Relaxed structures: I-42d CdGeAs2(101) on P42/mnm TiO2(110)

2 cells of CdGeAs2(101) on 4 of TiO2(110), with [010] along [001]; the film is strained by +1.8% and −0.8% in the plane and −0.2% along its normal. The learned potential PET-MAD placed the film on the substrate, for up to three pairs of terminations. DFT then relaxed up to 6 Å on each side of the interface, with the rest of the substrate held and the rest of the film rigid, and the same atoms of each slab alone.

The interface (40 As, 20 Cd, 20 Ge, 96 O and 48 Ti atoms), relaxed in r2SCAN+rVV10:
224
Lattice="5.9148 0 0 0 12.9754 0 0 0 60.48" pbc="T T F"
O 0.01 6.484 6.971
O 2.968 6.484 6.971
O 0.01 12.972 6.971
O 2.968 12.972 6.971
Ti 1.497 0.003 8.033
Ti 4.454 0.003 8.033
Ti 1.497 6.491 8.033
Ti 4.454 6.491 8.033
O 1.484 2.026 8.099
O 4.441 2.026 8.099
O 1.485 4.46 8.105
O 4.442 4.46 8.105
O 1.484 8.514 8.099
O 4.441 8.514 8.099
O 1.485 10.948 8.105
O 4.442 10.948 8.105
Ti 0.004 3.245 8.427
Ti 2.961 3.245 8.427
Ti 0.004 9.732 8.427
Ti 2.961 9.732 8.427
O 0 0.003 9.51
O 2.958 0.003 9.51
O 0 6.491 9.51
O 2.958 6.491 9.51
O 0 3.242 10.224
O 2.957 3.242 10.224
O 0 9.73 10.224
O 2.957 9.73 10.224
Ti 0.012 -0.001 11.362
Ti 2.969 -0.001 11.362
Ti 0.012 6.487 11.362
Ti 2.969 6.487 11.362
O 1.478 1.298 11.471
O 4.436 1.298 11.471
O 1.478 5.187 11.471
O 4.435 5.187 11.471
O 1.478 7.786 11.471
O 4.436 7.786 11.471
O 1.478 11.675 11.471
O 4.435 11.675 11.471
Ti 1.478 3.243 11.582
Ti 4.436 3.243 11.582
Ti 1.478 9.731 11.582
Ti 4.436 9.731 11.582
O 0 3.244 12.758
O 2.957 3.244 12.758
O 0 9.732 12.758
O 2.957 9.732 12.758
O 0 0 13.462
O 2.957 0 13.462
O 0 6.488 13.462
O 2.957 6.488 13.462
Ti 1.479 0 14.732
Ti 4.436 0 14.732
O 1.479 1.974 14.732
O 4.436 1.974 14.732
Ti 0 3.244 14.732
Ti 2.957 3.244 14.732
O 1.479 4.514 14.732
O 4.436 4.514 14.732
Ti 1.479 6.488 14.732
Ti 4.436 6.488 14.732
O 1.479 8.462 14.732
O 4.436 8.462 14.732
Ti 0 9.732 14.732
Ti 2.957 9.732 14.732
O 1.479 11.001 14.732
O 4.436 11.001 14.732
O 0 0 16.002
O 2.957 0 16.002
O 0 6.488 16.002
O 2.957 6.488 16.002
O 0 3.244 16.706
O 2.957 3.244 16.706
O 0 9.732 16.706
O 2.957 9.732 16.706
Ti 0 0 17.976
Ti 2.957 0 17.976
O 1.479 1.27 17.976
O 4.436 1.27 17.976
Ti 1.479 3.244 17.976
Ti 4.436 3.244 17.976
O 1.479 5.218 17.976
O 4.436 5.218 17.976
Ti 0 6.488 17.976
Ti 2.957 6.488 17.976
O 1.479 7.758 17.976
O 4.436 7.758 17.976
Ti 1.479 9.732 17.976
Ti 4.436 9.732 17.976
O 1.479 11.705 17.976
O 4.436 11.705 17.976
O 0 3.244 19.246
O 2.957 3.244 19.246
O 0 9.732 19.246
O 2.957 9.732 19.246
O 0 0 19.95
O 2.957 0 19.95
O 0 6.488 19.95
O 2.957 6.488 19.95
Ti 4.443 0.054 21.143
Ti 1.476 6.537 21.135
Ti 4.434 6.541 21.138
Ti 1.437 0.054 21.184
O 1.483 1.968 21.235
O 4.435 1.972 21.226
O 1.475 4.546 21.221
O 4.438 4.546 21.214
O 1.475 8.433 21.217
O 4.438 8.432 21.204
O 1.476 11.012 21.236
O 4.436 11.011 21.223
Ti 2.949 3.281 21.312
Ti 5.9 3.294 21.291
Ti 2.951 9.77 21.308
Ti 5.905 9.776 21.283
O 5.908 0.005 22.499
O 2.958 6.491 22.505
O 5.908 6.488 22.512
O 2.97 12.968 22.457
O 2.972 3.303 23.188
O 5.904 3.289 23.184
O 2.973 9.689 23.173
O 5.886 9.701 23.178
Ti 2.908 0.015 24.245
Ti 2.947 6.491 24.304
Ti 5.907 6.48 24.314
O 1.507 1.259 24.462
O 1.498 11.725 24.467
Ti 5.853 12.973 24.46
O 4.408 1.238 24.572
Ti 1.436 3.242 24.563
O 1.474 5.272 24.628
O 4.422 5.271 24.65
O 1.467 7.705 24.621
Ti 1.427 9.728 24.562
Ti 4.421 9.717 24.635
O 4.403 11.754 24.627
Ti 4.416 3.25 24.655
O 4.424 7.707 24.652
O 0.003 3.217 25.702
O 2.925 3.199 25.75
O 2.911 9.773 25.715
O 5.913 9.766 25.699
As 0.762 0.255 27.117
Cd 2.503 11.38 27.362
Cd 2.228 2.39 27.863
As 0.868 4.604 28.479
As 4.403 10.505 28.819
Ge 5.529 12.649 29.176
As 1.237 8.319 29.468
As 4.159 1.713 29.618
Ge 2.269 6.169 29.659
Ge 5.501 3.63 30.333
Ge 2.604 10.157 30.449
As 4.157 5.603 30.961
As 1.173 12.107 30.985
Cd 5.637 7.727 31.613
Cd 2.624 1.206 31.692
As 0.911 3.119 32.337
As 3.906 9.575 32.407
Cd 2.568 5.079 33.013
Cd 5.526 11.566 33.013
As 4.061 0.642 33.829
As 1.104 7.13 33.829
Ge 5.517 2.554 34.336
Ge 2.56 9.042 34.336
As 4.219 4.53 34.993
As 1.261 11.018 34.993
Ge 2.563 0.018 35.648
Ge 5.521 6.506 35.648
As 1.104 1.926 36.153
As 4.061 8.414 36.153
Cd 2.568 3.975 36.97
Cd 5.525 10.462 36.97
As 0.93 5.945 37.621
As 3.887 12.433 37.621
Cd 5.526 1.428 38.27
Cd 2.568 7.916 38.27
As 4.061 3.479 39.086
As 1.104 9.967 39.086
Ge 5.517 5.391 39.593
Ge 2.56 11.879 39.593
As 1.261 0.88 40.25
As 4.219 7.367 40.25
Ge 2.563 2.856 40.905
Ge 5.521 9.344 40.905
As 1.104 4.764 41.411
As 4.061 11.251 41.411
Cd 5.525 0.325 42.228
Cd 2.568 6.812 42.228
As 3.887 2.295 42.878
As 0.93 8.783 42.878
Cd 5.526 4.266 43.528
Cd 2.568 10.754 43.528
As 4.061 6.317 44.344
As 1.104 12.805 44.344
Ge 2.56 1.741 44.851
Ge 5.517 8.229 44.851
As 1.261 3.717 45.508
As 4.219 10.205 45.508
Ge 2.563 5.693 46.163
Ge 5.521 12.181 46.163
As 4.061 1.113 46.668
As 1.104 7.601 46.668
Cd 5.525 3.162 47.485
Cd 2.568 9.65 47.485
As 3.875 5.118 48.149
As 0.949 11.623 48.119
Cd 5.503 7.105 48.751
Cd 2.689 0.488 48.878
As 1.172 2.595 49.519
As 4.092 9.176 49.552
Ge 2.517 4.572 50.133
Ge 5.575 11.086 50.113
As 1.232 6.555 50.736
Ge 5.206 2.074 50.861
As 4.176 12.908 51.065
Ge 2.61 8.533 51.409
As 1.35 10.615 51.87
As 3.834 3.68 52.01
Cd 5.06 6.003 52.267
Cd 5.466 9.287 53.061
As 3.535 7.764 53.527

The strained slab of I-42d CdGeAs2(101) alone (40 As, 20 Cd and 20 Ge atoms), relaxed in r2SCAN+rVV10:
80
Lattice="5.9148 0 0 0 12.9754 0 0 0 40.32" pbc="T T F"
As 0.547 0.469 6.862
Cd 2.476 11.919 7.338
Cd 2.059 2.235 8.129
As 0.854 4.571 8.426
As 4.291 10.623 8.54
Ge 5.545 12.71 8.997
As 1.207 8.321 9.37
As 4.16 1.704 9.638
Ge 2.231 6.177 9.584
Ge 5.46 3.657 10.29
Ge 2.595 10.166 10.292
As 1.115 12.071 10.849
As 4.131 5.645 10.88
Cd 5.625 7.768 11.536
Cd 2.546 1.153 11.645
As 0.897 3.13 12.261
As 3.877 9.608 12.285
Cd 2.55 5.09 12.922
Cd 5.508 11.578 12.922
As 4.043 0.653 13.738
As 1.086 7.141 13.738
Ge 5.499 2.565 14.245
Ge 2.542 9.053 14.245
As 4.201 4.541 14.902
As 1.243 11.029 14.902
Ge 2.545 0.03 15.557
Ge 5.503 6.518 15.557
As 1.086 1.937 16.062
As 4.043 8.425 16.062
Cd 2.55 3.986 16.88
Cd 5.507 10.474 16.88
As 0.912 5.956 17.53
As 3.869 12.444 17.53
Cd 5.508 1.44 18.18
Cd 2.55 7.928 18.18
As 4.043 3.491 18.996
As 1.086 9.978 18.996
Ge 5.499 5.403 19.503
Ge 2.542 11.89 19.503
As 1.243 0.891 20.16
As 4.201 7.379 20.16
Ge 2.545 2.867 20.815
Ge 5.503 9.355 20.815
As 1.086 4.775 21.32
As 4.043 11.263 21.32
Cd 5.507 0.336 22.137
Cd 2.55 6.824 22.137
As 3.869 2.306 22.788
As 0.912 8.794 22.788
Cd 5.508 4.277 23.437
Cd 2.55 10.765 23.437
As 4.043 6.328 24.253
As 1.086 12.816 24.253
Ge 2.542 1.752 24.76
Ge 5.499 8.24 24.76
As 1.243 3.728 25.417
As 4.201 10.216 25.417
Ge 2.545 5.705 26.072
Ge 5.503 12.192 26.072
As 4.043 1.125 26.578
As 1.086 7.612 26.578
Cd 5.507 3.173 27.395
Cd 2.55 9.661 27.395
As 0.931 11.635 28.029
As 3.857 5.129 28.058
Cd 5.485 7.116 28.661
Cd 2.671 0.499 28.788
As 1.154 2.607 29.428
As 4.074 9.188 29.461
Ge 2.499 4.583 30.042
Ge 5.557 11.097 30.022
As 1.214 6.567 30.645
Ge 5.188 2.085 30.771
As 4.158 12.92 30.975
Ge 2.592 8.544 31.318
As 1.332 10.627 31.779
As 3.816 3.691 31.919
Cd 5.042 6.014 32.176
Cd 5.448 9.299 32.97
As 3.517 7.775 33.437
